Relaxed point defects in Zn2Sn2Sb3As (C2)

Each is one defect in a periodic cell, named by the atoms that it adds and removes. Nearby atoms may have rearranged, and its site needn't be the most stable one. Unless it was free, the lattice is the bulk crystal's, which may come from another functional.

One interstitial Sb atom (As6Sb19Sn12Zn12, charge +3), relaxed in r2SCAN+rVV10:
49
Lattice="4.1589 -9.2611 5.5254 4.1589 9.2611 5.5254 -5.4926 0 11.0453" pbc="T T T"
Sb 1.269 1.64 4.221
Sb 1.326 -4.563 4.317
Zn -0.735 0.055 4.71
Sb 4.127 4.545 5.561
Sb 3.866 -7.539 5.677
Sb 4.212 -1.7 5.7
Zn 2.068 -3.073 6.326
Zn 2.115 3.014 6.295
Sb 0.091 -1.428 6.682
Sb 0.138 4.667 6.735
Sn 4.836 0.18 7.696
Sn 4.718 6.308 7.669
Sn 4.558 -5.698 7.792
As 2.798 1.751 8.267
As 2.766 7.922 8.346
As 2.562 -4.197 8.443
Sn 0.704 -5.993 8.95
Sn 0.913 0.034 8.92
Sn 0.774 6.3 8.919
Sb -1.284 1.711 9.673
Sb 5.517 -1.471 9.841
Zn -3.061 -0.362 9.915
Zn 3.472 3.063 10.206
Zn 3.494 -3.015 10.366
Sb 1.39 -7.762 11.021
Sb 1.449 4.541 11.01
Sb 1.495 -1.529 11.162
Zn -0.482 -3.109 11.729
Zn 6.199 -0.105 11.933
Zn -0.56 3.138 11.889
Sb -3.051 1.38 12.034
Sb 4.277 1.655 12.259
Sb -2.606 -1.563 12.366
Sn 1.981 -5.927 13.055
Sn 2.113 6.28 13.087
Sn 2.072 0.246 13.252
As 0.04 7.805 13.652
As 0.025 -4.336 13.788
As 0.021 1.773 13.869
Sn -1.948 -5.96 14.365
Sn -1.954 6.287 14.485
Sn -1.869 0.072 14.669
Sb 2.651 4.725 15.337
Sb 2.743 -1.477 15.355
Zn 0.733 -3.059 15.735
Zn 0.67 3.109 15.822
Zn 3.549 0.01 17.336
Sb 1.456 -4.534 17.79
Sb 1.544 1.608 17.765

One interstitial Sb atom (As6Sb19Sn12Zn12, charge -1), relaxed in r2SCAN+rVV10:
49
Lattice="4.1589 -9.2611 5.5254 4.1589 9.2611 5.5254 -5.4926 0 11.0453" pbc="T T T"
Sb 1.478 1.531 4.306
Zn -0.728 0.172 4.592
Sb 4.055 4.604 5.428
Sb 4.096 -2.045 5.939
Zn 1.585 -3.122 6.279
Zn 2.09 3.078 6.309
Sb -0.051 -1.243 6.725
As 2.1 -5.269 7.286
Sn 4.77 6.415 7.444
Sn 5.494 -6.036 7.635
Sn 4.81 0.123 7.648
Sb 3.955 -3.823 8.348
As 2.821 1.758 8.251
As 2.782 7.955 8.29
Sn 0.407 -6.024 9.017
Sn 0.805 0.218 8.954
Sn 0.789 6.358 9.029
Sb 5.441 4.788 9.595
Sb -1.374 1.746 9.825
Sb 5.698 -1.143 9.982
Zn -3.382 0.104 10.221
Zn 3.631 3.01 10.178
Zn 3.666 -2.664 10.649
Sb 1.346 -7.752 11.02
Sb 1.319 -1.646 11.024
Sb 1.722 4.615 11.044
Zn -0.231 3.099 11.784
Zn -0.751 -3.047 11.905
Zn 6.409 0.292 12.06
Sb -2.134 4.808 12.132
Sb 4.312 -4.498 12.342
Sb -2.643 -1.308 12.311
Sb 4.126 1.563 12.315
Sn 2.055 -5.97 13.11
Sn 1.95 0.087 13.144
Sn 2.022 6.427 13.191
As 0.047 -4.402 13.785
As 0.003 1.718 13.766
As 0.045 8.04 13.819
Sn -1.951 6.444 14.411
Sn -1.946 -5.99 14.461
Sn -1.756 -0.062 14.71
Sb 2.65 -1.466 15.374
Sb 2.49 4.818 15.431
Zn 0.572 3.082 15.703
Zn 0.686 -3.178 15.811
Sb -1.181 -7.645 16.651
Zn 3.476 0.034 17.376
Sb 1.468 1.672 17.756

One interstitial Sb atom (As6Sb19Sn12Zn12, charge -3), loosely relaxed in r2SCAN+rVV10:
49
Lattice="4.1589 -9.2611 5.5254 4.1589 9.2611 5.5254 -5.4926 0 11.0453" pbc="T T T"
Sb 1.377 1.639 4.204
Sb 1.387 -4.559 4.367
Zn -0.687 0.09 4.639
Sb 4.521 -1.895 6.027
Zn 2.037 3.29 6.119
Zn 2.223 -3.127 6.4
Sb 0.243 -1.424 6.611
Sn 4.763 -6.15 7.487
Sn 4.706 0.409 7.675
Sn 4.827 6.255 7.678
As 2.689 2.045 8.134
As 2.655 -4.622 8.281
As 2.809 7.882 8.267
Sb 5.71 -3.185 8.467
Sn 0.564 -6.097 8.848
Sn 0.835 0.254 8.796
Sn 0.755 6.355 8.89
Sb -1.507 -4.475 9.801
Sb -1.294 1.756 9.781
Sb 4.478 -0.839 10.125
Zn -3.251 0.106 10.14
Zn 3.049 -3.097 10.151
Zn 3.499 3.068 10.236
Sb 1.375 -7.767 10.988
Sb 1.057 -1.58 10.994
Sb 1.499 4.605 11.011
Zn 6.631 -0.501 11.543
Zn -0.926 -3.036 11.886
Zn -0.422 3.049 11.899
Sb -2.612 4.451 12.045
Sb 4.186 -4.392 12.13
Sb 4.372 1.439 12.136
Sb -2.764 -1.312 12.355
Sn 2.022 0.154 13.044
Sn 2.059 -5.971 13.069
Sn 2.184 6.398 13.086
As 0.004 -4.41 13.677
As 0.254 8.003 13.738
As 0.034 1.685 13.835
Sn -1.938 -6.028 14.437
Sn -1.844 -0.03 14.739
Sb 2.697 -1.443 15.298
Sn -1.727 7.125 15.273
Zn 0.834 -3.252 15.632
Zn 0.724 3.083 15.71
Sb -1.302 -7.905 16.431
Sb -1.264 4.598 16.514
Zn 3.548 -0.008 17.364
Sb 1.55 1.646 17.758

One interstitial Sb atom (As6Sb19Sn12Zn12, charge +2, atomic moments summing to 0.5 μB), loosely relaxed in r2SCAN+rVV10:
49
Lattice="4.1589 -9.2611 5.5254 4.1589 9.2611 5.5254 -5.4926 0 11.0453" pbc="T T T"
Sb 1.277 1.629 4.218
Sb 1.333 -4.552 4.313
Zn -0.728 0.049 4.699
Sb 4.12 4.543 5.546
Sb 3.771 -7.487 5.725
Sb 4.28 -1.738 5.725
Zn 2.09 -3.053 6.313
Zn 2.115 3.01 6.29
Sb 0.109 -1.422 6.674
Sb 0.149 4.679 6.721
Sn 4.922 0.173 7.683
Sn 4.722 6.296 7.658
Sn 4.489 -5.662 7.863
As 2.898 1.749 8.23
As 2.769 7.902 8.348
As 2.49 -4.139 8.459
Sn 0.958 0.115 8.858
Sn 0.783 6.276 8.929
Sn 0.685 -5.988 8.955
Sb -1.27 1.649 9.655
Sb 5.531 -1.477 9.843
Zn -3.01 -0.328 9.916
Zn 3.481 3.063 10.204
Zn 3.477 -2.987 10.379
Sb 1.411 -7.754 11.014
Sb 1.413 4.495 11.026
Sb 1.474 -1.488 11.116
Zn -0.508 -3.066 11.718
Zn 6.174 -0.125 11.949
Zn -0.623 3.035 11.861
Sb -3.234 1.363 12.095
Sb 4.263 1.644 12.268
Sb -2.638 -1.525 12.382
Sn 2.023 -5.944 13.071
Sn 2.111 6.287 13.067
Sn 2.058 0.235 13.246
As 0.051 7.822 13.67
As 0.058 -4.327 13.76
As 0.01 1.745 13.881
Sn -1.927 -5.937 14.373
Sn -1.942 6.28 14.457
Sn -1.865 0.048 14.722
Sb 2.638 4.743 15.332
Sb 2.759 -1.485 15.35
Zn 0.777 -3.101 15.74
Zn 0.664 3.115 15.806
Zn 3.572 0.01 17.329
Sb 1.425 -4.588 17.806
Sb 1.596 1.637 17.754

One interstitial Zn atom (As6Sb18Sn12Zn13, charge +2), loosely relaxed in r2SCAN+rVV10:
49
Lattice="4.1589 -9.2611 5.5254 4.1589 9.2611 5.5254 -5.4926 0 11.0453" pbc="T T T"
Sb 1.318 -4.502 4.332
Sb 1.283 1.619 4.365
Zn -0.687 -0.054 4.725
Sb 4.162 4.519 5.559
Zn 2.199 -3.085 6.366
Zn 2.102 3.107 6.373
Sb 0.192 -1.433 6.774
Sn 4.743 -6.219 7.609
Sn 4.823 0.268 7.598
Sn 4.836 6.329 7.625
Zn 4.747 -3.051 7.776
As 2.717 -4.603 8.267
As 2.775 1.781 8.312
As 2.817 7.894 8.299
Sn 0.771 6.359 8.927
Sn 0.641 -6.111 9.024
Sn 0.767 0.203 8.978
Sb -1.49 -4.515 9.838
Sb 5.507 -1.403 9.812
Sb -1.481 1.665 9.834
Zn 3.449 -3.167 10.196
Zn -3.437 -0.029 10.215
Zn 3.455 3.132 10.24
Sb 1.446 -1.635 10.999
Sb 1.385 4.58 11.032
Sb 1.447 -7.845 11.092
Zn -0.599 -3.085 11.842
Zn -0.609 3.082 11.845
Zn 6.246 0.047 11.999
Sb -2.613 -1.457 12.241
Sb 4.267 -4.529 12.268
Sb 4.221 1.649 12.259
Sn 2.051 -6.002 13.143
Sn 2.032 0.137 13.125
Sn 2.125 6.326 13.116
As 0.037 -4.43 13.778
As 0.029 1.753 13.795
As 0.111 7.904 13.779
Sn -2.032 0.222 14.396
Sn -1.986 -5.983 14.459
Sn -1.859 6.339 14.522
Sb 2.748 -1.412 15.354
Zn 0.757 -3.052 15.643
Zn 0.696 3.084 15.734
Sb -1.378 -7.881 16.467
Sb -1.262 -1.543 16.498
Zn 3.539 0.008 17.415
Sb 1.375 -4.484 17.818
Sb 1.565 1.679 17.771

One interstitial Zn atom (As6Sb18Sn12Zn13, charge +1, atomic moments summing to 0.5 μB), loosely relaxed in r2SCAN+rVV10:
49
Lattice="4.1589 -9.2611 5.5254 4.1589 9.2611 5.5254 -5.4926 0 11.0453" pbc="T T T"
Sb 1.317 -4.527 4.319
Sb 1.289 1.623 4.34
Zn -0.696 -0.028 4.73
Sb 4.169 4.532 5.559
Zn 2.096 3.118 6.345
Zn 2.164 -3.106 6.364
Sb 0.161 -1.462 6.75
Sn 4.768 -6.161 7.607
Sn 4.786 0.248 7.612
Sn 4.827 6.345 7.634
Zn 4.784 -3.043 7.759
As 2.727 -4.556 8.289
As 2.759 1.795 8.295
As 2.811 7.925 8.295
Sn 0.767 0.187 8.942
Sn 0.774 6.368 8.919
Sn 0.678 -6.132 9.009
Sb -1.466 -4.546 9.841
Sb 5.518 -1.392 9.838
Sb -1.458 1.651 9.818
Zn 3.455 -3.103 10.21
Zn -3.434 -0.013 10.231
Zn 3.452 3.119 10.238
Sb 1.414 -1.625 11.007
Sb 1.417 4.601 11.021
Sb 1.413 -7.862 11.103
Zn -0.62 -3.087 11.847
Zn -0.591 3.103 11.816
Zn 6.279 0.066 11.965
Sb 4.257 -4.521 12.258
Sb -2.616 -1.443 12.257
Sb 4.219 1.625 12.254
Sn 2.047 -6.008 13.136
Sn 2.023 0.139 13.136
Sn 2.108 6.321 13.145
As 0.04 -4.425 13.788
As 0.047 1.781 13.766
As 0.101 7.896 13.814
Sn -1.98 -5.994 14.436
Sn -1.982 0.232 14.413
Sn -1.876 6.328 14.51
Sb 2.721 -1.44 15.359
Zn 0.726 -3.08 15.705
Zn 0.699 3.078 15.732
Sb -1.358 -7.846 16.482
Sb -1.321 -1.577 16.53
Zn 3.519 -0.028 17.432
Sb 1.476 -4.543 17.804
Sb 1.538 1.645 17.767

Sb in place of one Zn atom (As6Sb19Sn12Zn11, charge +3), relaxed in r2SCAN+rVV10:
48
Lattice="4.1589 -9.2611 5.5254 4.1589 9.2611 5.5254 -5.4926 0 11.0453" pbc="T T T"
Sb 1.483 1.799 4.246
Sb 1.31 -4.582 4.315
Sb -0.682 0.048 4.744
Zn 2.207 -3.113 6.254
Zn 2.122 3.142 6.456
Sb 0.144 -1.575 6.917
Sn 4.749 -5.95 7.533
Sn 4.839 0.155 7.65
Sn 4.866 6.261 7.626
As 2.755 7.834 8.156
As 2.778 -4.374 8.286
As 2.831 1.744 8.295
Sn 0.76 -5.964 8.836
Sn 0.807 0.233 9.005
Sn 0.712 6.302 8.989
Sb -1.446 -4.552 9.836
Sb 5.477 -1.472 9.845
Sb -1.458 1.616 9.848
Zn 3.446 -3.056 10.237
Zn -3.457 -0.01 10.241
Zn 3.452 3.079 10.241
Sb 1.407 -1.624 11.047
Sb 1.406 4.52 11.041
Sb 1.222 -7.673 11.096
Zn -0.619 -3.093 11.847
Zn 6.273 0.074 11.801
Zn -0.635 3.067 11.863
Sb -2.635 -1.477 12.235
Sb 4.24 1.611 12.249
Sb 4.269 -4.511 12.253
Sn 2.09 -5.958 13.236
Sn 2.033 0.155 13.152
Sn 1.949 6.28 13.165
As 0.034 -4.412 13.795
As 0.038 1.751 13.801
As 0.017 7.918 13.838
Sn -1.955 -6.01 14.443
Sn -1.904 0.087 14.433
Sn -1.987 6.319 14.457
Sb 2.684 -1.462 15.343
Zn 0.703 3.072 15.744
Zn 0.709 -3.117 15.754
Sb -1.323 -7.789 16.537
Sb -1.337 4.534 16.544
Sb -1.288 -1.61 16.584
Zn 3.447 -0.102 17.414
Sb 1.537 -4.553 17.782
Sb 1.535 1.646 17.777

Sb in place of one Zn atom (As6Sb19Sn12Zn11, charge +1), relaxed in r2SCAN+rVV10:
48
Lattice="4.1589 -9.2611 5.5254 4.1589 9.2611 5.5254 -5.4926 0 11.0453" pbc="T T T"
Sb 1.307 -4.566 4.291
Sb 1.569 1.834 4.307
Sb -0.794 0.144 4.586
Sb 4.157 -7.809 5.522
Sb 4.181 -1.564 5.561
Zn 2.17 -3.088 6.255
Zn 2.162 3.17 6.508
Sb 0.136 -1.468 6.799
Sn 4.908 6.185 7.526
Sn 4.793 -5.984 7.586
Sn 4.773 0.204 7.658
As 2.795 7.62 8.023
As 2.772 -4.413 8.251
As 2.784 1.766 8.379
Sn 0.762 -5.984 8.936
Sn 0.757 6.224 8.893
Sn 0.755 0.211 8.985
Sb -1.443 -4.509 9.806
Sb 5.455 -1.487 9.791
Sb -1.476 1.64 9.857
Zn 3.447 -3.101 10.205
Zn -3.464 0.002 10.244
Zn 3.482 3.082 10.327
Sb 1.422 -1.64 11.026
Sb 1.413 4.533 11.055
Sb 1.108 -7.559 11.265
Zn 6.291 -0.06 11.798
Zn -0.626 -3.069 11.856
Zn -0.622 3.072 11.879
Sb 4.192 -4.6 12.23
Sb -2.63 -1.452 12.246
Sb 4.33 1.586 12.301
Sn 2.101 0.117 13.122
Sn 1.994 6.352 13.131
Sn 1.963 -5.888 13.3
As 0.11 1.707 13.772
As 0.01 7.918 13.841
As -0.04 -4.303 13.885
Sn -1.899 0.131 14.437
Sn -1.963 -6.018 14.468
Sn -1.976 6.291 14.471
Sb 2.77 -1.48 15.326
Zn 0.768 3.033 15.694
Zn 0.714 -3.019 15.815
Sb -1.288 4.445 16.504
Zn 3.424 -0.088 17.427
Sb 1.538 -4.542 17.77
Sb 1.502 1.632 17.784

Zn in place of one As atom (As5Sb18Sn12Zn13, charge +1), loosely relaxed in r2SCAN+rVV10:
48
Lattice="4.1589 -9.2611 5.5254 4.1589 9.2611 5.5254 -5.4926 0 11.0453" pbc="T T T"
Sb 1.272 1.628 4.249
Sb 1.338 -4.588 4.373
Zn -0.75 0.013 4.676
Sb 4.073 4.502 5.552
Zn 2.141 -2.889 6.195
Zn 2.025 3.011 6.331
Sb 0.072 -1.429 6.786
Sn 4.831 -5.796 7.687
Sn 4.798 0.198 7.665
Sn 4.813 6.26 7.65
As 2.757 1.764 8.307
As 2.823 7.883 8.275
Zn 2.66 -4.32 8.38
Sn 0.746 -6.001 8.859
Sn 0.783 6.304 8.871
Sn 0.763 0.16 8.979
Sb -1.457 1.676 9.815
Sb 5.577 -1.352 9.865
Zn 3.56 -2.897 10.183
Zn -3.407 -0.005 10.263
Zn 3.461 3.05 10.273
Sb 1.329 -7.817 10.989
Sb 1.309 -1.743 10.992
Sb 1.447 4.584 11.03
Zn -0.712 -3.253 11.825
Zn -0.554 3.061 11.849
Zn 6.387 0.084 11.917
Sb 4.203 -4.545 12.163
Sb -2.633 -1.504 12.25
Sb 4.221 1.549 12.267
Sb -2.529 4.736 12.273
Sn 2.009 -6.044 13.083
Sn 2.016 0.05 13.095
Sn 2.03 6.302 13.205
As 0.025 -4.448 13.823
As 0.028 1.699 13.779
As 0.057 7.952 13.844
Sn -1.982 0.13 14.426
Sn -1.937 -6.069 14.511
Sn -1.915 6.327 14.493
Sb 2.752 -1.474 15.326
Sb 2.6 4.583 15.34
Zn 0.793 -3.133 15.745
Zn 0.589 3.011 15.767
Sb -1.221 -1.582 16.577
Sb -1.226 -7.693 16.711
Zn 3.491 -0.042 17.406
Sb 1.516 1.632 17.802

Zn in place of one As atom (As5Sb18Sn12Zn13, charge -1), loosely relaxed in r2SCAN+rVV10:
48
Lattice="4.1589 -9.2611 5.5254 4.1589 9.2611 5.5254 -5.4926 0 11.0453" pbc="T T T"
Sb 1.331 1.562 4.309
Sb 1.34 -4.533 4.457
Zn -0.857 0.128 4.686
Sb 4.078 4.578 5.582
Zn 2.027 3.06 6.335
Zn 2.014 -2.842 6.432
Sb -0.039 -1.32 6.716
Sn 4.791 0.18 7.639
Sn 4.775 6.315 7.725
Sn 4.745 -5.898 7.805
Zn 2.772 -4.249 8.319
As 2.759 1.759 8.285
As 2.765 7.948 8.293
Sn 0.771 -5.886 8.766
Sn 0.749 6.322 8.873
Sn 0.733 0.181 8.955
Sb -1.473 1.671 9.809
Sb 5.567 -1.319 9.875
Zn 3.491 -2.814 10.173
Zn -3.448 -0.017 10.247
Zn 3.489 3.043 10.241
Sb 1.245 -7.693 10.931
Sb 1.296 -1.669 11.024
Sb 1.446 4.573 11.003
Zn -0.741 -3.188 11.814
Zn -0.561 3.073 11.85
Zn 6.377 0.129 11.9
Sb 4.183 -4.512 12.131
Sb -2.67 -1.487 12.29
Sb 4.187 1.561 12.279
Sb -2.593 4.629 12.322
Sn 1.992 -6.016 13.082
Sn 1.978 0.096 13.139
Sn 1.996 6.336 13.161
As 0.014 -4.42 13.814
As 0.018 1.732 13.825
As 0.01 7.957 13.807
Sn -1.949 0.092 14.507
Sn -1.971 6.331 14.463
Sn -1.955 -6.021 14.551
Sb 2.625 4.646 15.3
Sb 2.694 -1.487 15.353
Zn 0.754 -3.189 15.823
Zn 0.596 3.092 15.787
Sb -1.282 -1.679 16.629
Sb -1.21 -7.706 16.692
Zn 3.466 0.006 17.379
Sb 1.491 1.681 17.822

Zn in place of one As atom (As5Sb18Sn12Zn13, charge -2, atomic moments summing to 0.5 μB), relaxed in r2SCAN+rVV10:
48
Lattice="4.1589 -9.2611 5.5254 4.1589 9.2611 5.5254 -5.4926 0 11.0453" pbc="T T T"
Sb 1.306 1.583 4.266
Sb 1.33 -4.527 4.419
Zn -0.849 0.117 4.695
Sb 4.057 4.581 5.549
Zn 2.021 3.053 6.315
Zn 2.046 -2.909 6.414
Sb -0.009 -1.347 6.708
Sn 4.773 0.17 7.641
Sn 4.706 -5.881 7.739
Sn 4.761 6.304 7.695
Zn 2.774 -4.233 8.301
As 2.758 1.77 8.289
As 2.763 7.943 8.291
Sn 0.818 -5.867 8.837
Sn 0.749 0.17 8.948
Sn 0.76 6.313 8.898
Sb -1.451 1.657 9.825
Sb 5.533 -1.346 9.875
Zn 3.471 -2.897 10.179
Zn -3.438 -0.025 10.251
Zn 3.485 3.048 10.269
Sb 1.24 -7.724 10.97
Sb 1.335 -1.649 11.042
Sb 1.462 4.585 11.035
Zn -0.712 -3.161 11.827
Zn -0.567 3.116 11.843
Zn 6.354 0.116 11.89
Sb 4.191 -4.514 12.173
Sb -2.667 -1.489 12.3
Sb 4.208 1.59 12.323
Sb -2.614 4.645 12.296
Sn 2.003 -6.029 13.103
Sn 1.977 0.133 13.144
Sn 2.027 6.337 13.191
As 0.018 -4.427 13.815
As 0.016 1.776 13.817
As 0.017 7.934 13.815
Sn -1.995 6.339 14.441
Sn -1.965 -6.027 14.533
Sn -1.946 0.133 14.494
Sb 2.692 -1.483 15.343
Sb 2.641 4.646 15.338
Zn 0.734 -3.16 15.809
Zn 0.594 3.11 15.795
Sb -1.312 -1.652 16.596
Sb -1.217 -7.737 16.656
Zn 3.462 -0.012 17.39
Sb 1.477 1.663 17.814

Sn in place of one Zn atom (As6Sb18Sn13Zn11, charge +1, atomic moments summing to 0.5 μB), relaxed in r2SCAN+rVV10:
48
Lattice="4.1589 -9.2611 5.5254 4.1589 9.2611 5.5254 -5.4926 0 11.0453" pbc="T T T"
Sb 1.304 -4.558 4.285
Sb 1.516 1.794 4.277
Sn -0.748 0.11 4.673
Sb 4.17 -1.585 5.55
Zn 2.159 -3.098 6.267
Zn 2.141 3.135 6.461
Sb 0.133 -1.513 6.841
Sn 4.794 -5.978 7.575
Sn 4.871 6.239 7.55
Sn 4.793 0.172 7.661
As 2.786 7.747 8.137
As 2.789 -4.406 8.256
As 2.786 1.739 8.338
Sn 0.763 -5.97 8.895
Sn 0.738 6.269 8.923
Sn 0.774 0.182 8.993
Sb -1.44 -4.53 9.834
Sb 5.469 -1.475 9.833
Sb -1.461 1.624 9.839
Zn 3.455 -3.092 10.214
Zn -3.46 0.001 10.238
Zn 3.463 3.088 10.266
Sb 1.413 4.543 11.047
Sb 1.431 -1.638 11.053
Sb 1.173 -7.618 11.168
Zn 6.289 -0.004 11.834
Zn -0.624 -3.069 11.863
Zn -0.622 3.075 11.853
Sb 4.228 -4.572 12.24
Sb -2.63 -1.449 12.247
Sb 4.293 1.612 12.264
Sn 2.082 0.143 13.139
Sn 2.005 -5.934 13.248
Sn 1.994 6.324 13.161
As 0.086 1.736 13.778
As 0.016 7.917 13.835
As -0.011 -4.351 13.852
Sn -1.904 0.13 14.44
Sn -1.968 -6.014 14.454
Sn -1.978 6.302 14.471
Sb 2.724 -1.476 15.332
Zn 0.749 3.044 15.719
Zn 0.694 -3.057 15.795
Sb -1.306 4.469 16.521
Sb -1.33 -7.796 16.556
Zn 3.448 -0.088 17.41
Sb 1.543 -4.539 17.77
Sb 1.511 1.62 17.787

Sn in place of one Zn atom (As16Sb48Sn33Zn31, charge +2), relaxed in r2SCAN+rVV10:
128
Lattice="16.5567 0 -5.5172 5.4926 12.3482 -11.0453 -5.4926 12.3482 11.0453" pbc="T T T"
Zn 20.004 12.409 -15.822
As 20.653 10.951 -13.918
Sn 18.617 9.389 -13.124
Sb 16.418 10.881 -12.267
Sb 12.405 10.739 -11.041
Sb 19.128 13.947 -10.999
Zn 10.375 9.243 -10.264
Zn 10.364 15.43 -10.252
Zn 17.255 18.542 -10.253
Zn 17.248 6.172 -10.241
Zn 17.174 12.291 -10.218
Sb 8.365 10.886 -9.861
Sb 15.242 7.799 -9.823
Sb 15.227 13.999 -9.814
Sn 13.029 6.325 -8.926
Sn 6.2 9.368 -8.94
Sn 13.032 12.491 -8.922
As 17.922 4.851 -8.287
As 11.019 7.931 -8.297
As 17.896 11.021 -8.264
As 11.023 14.11 -8.291
As 17.889 17.214 -8.289
Sn 9.078 12.45 -7.651
Sn 15.91 3.267 -7.649
Sn 9.036 6.321 -7.638
Sn 15.898 9.405 -7.621
Sn 15.912 15.595 -7.607
Sb 6.951 14.11 -6.794
Sb 13.697 4.711 -6.733
Sb 6.803 7.759 -6.737
Sb 13.701 10.884 -6.725
Sb 13.69 17.06 -6.728
Zn 11.715 9.237 -6.342
Sn 4.795 12.386 -6.283
Zn 11.689 15.427 -6.326
Sb 9.657 4.557 -5.516
Sb 2.757 7.625 -5.517
Sb 9.703 10.737 -5.497
Sb 9.669 16.92 -5.512
Sb 16.547 19.994 -5.52
Zn 7.699 9.21 -4.775
Zn 7.606 3.083 -4.737
Zn 14.522 6.194 -4.744
Zn 14.51 12.351 -4.715
Zn 14.508 18.517 -4.712
Zn 7.61 21.617 -4.717
Zn 7.626 15.499 -4.636
Sb 12.479 1.625 -4.317
Sb 5.597 4.703 -4.297
Sb 12.508 7.805 -4.296
Sb 12.506 13.984 -4.297
Sb 5.588 17.09 -4.308
Sb 12.498 20.146 -4.3
Sb 5.653 10.77 -4.139
Sn 10.262 0.16 -3.408
Sn 3.371 3.242 -3.406
Sn 10.287 6.333 -3.416
Sn 3.304 9.378 -3.38
Sn 10.305 12.509 -3.381
Sn 10.277 18.682 -3.385
Sn 3.391 15.65 -3.338
As 8.256 1.762 -2.775
As 15.173 4.884 -2.771
As 8.273 7.929 -2.759
As 15.17 11.024 -2.762
As 15.174 17.192 -2.761
As 8.261 20.282 -2.766
As 8.287 14.108 -2.747
Sn 13.146 3.312 -2.186
Sn 6.267 0.156 -2.113
Sn 6.271 6.327 -2.114
Sn 13.177 9.426 -2.105
Sn 13.178 15.597 -2.098
Sn 6.269 18.687 -2.094
Sn 6.283 12.559 -2.032
Sb 4.06 1.628 -1.219
Sb 10.931 4.719 -1.206
Sb 4.065 7.792 -1.196
Sb 10.962 10.88 -1.2
Sb 4.019 13.966 -1.192
Sb 10.961 17.056 -1.208
Sb 4.04 20.137 -1.221
Zn 8.929 3.079 -0.82
Zn 2.045 6.169 -0.817
Zn 8.951 9.266 -0.812
Zn 2.017 12.333 -0.786
Zn 8.953 15.446 -0.793
Zn 2.031 18.52 -0.81
Zn 8.928 21.591 -0.804
Sb 0.02 1.48 -0.033
Sb 6.914 4.569 0.015
Sb 0.023 7.65 0.007
Sb 6.921 10.73 0.035
Sb 0 13.826 0.02
Sb 6.911 16.906 0.007
Zn 4.857 9.272 0.816
Zn 11.777 12.358 0.802
Zn 4.862 15.448 0.806
Sb 2.874 4.724 1.219
Sb 9.749 7.813 1.225
Sb 2.843 10.887 1.232
Sb 9.759 13.974 1.221
Sb 2.845 17.067 1.217
Sn 0.601 3.296 2.033
Sn 7.535 6.339 2.128
Sn 0.622 9.421 2.123
Sn 7.541 12.517 2.138
Sn 0.636 15.595 2.128
As 5.521 7.938 2.765
As 12.435 11.025 2.752
As 5.516 14.108 2.753
Sn 3.517 6.347 3.424
Sn 10.439 9.433 3.413
Sn 3.52 12.512 3.418
Sb 1.303 7.806 4.315
Sb 8.211 10.871 4.316
Sb 1.299 13.963 4.308
Zn -0.709 6.198 4.708
Zn 6.192 9.26 4.723
Zn -0.709 12.342 4.71
Zn 6.193 15.441 4.697
Zn -0.704 18.492 4.719
Sb -2.744 7.657 5.528
Sb 4.162 10.737 5.529
Sb -2.734 13.822 5.527
Sb 0.105 10.89 6.738
Sn -2.108 9.42 7.64
Zn -3.435 12.355 10.21
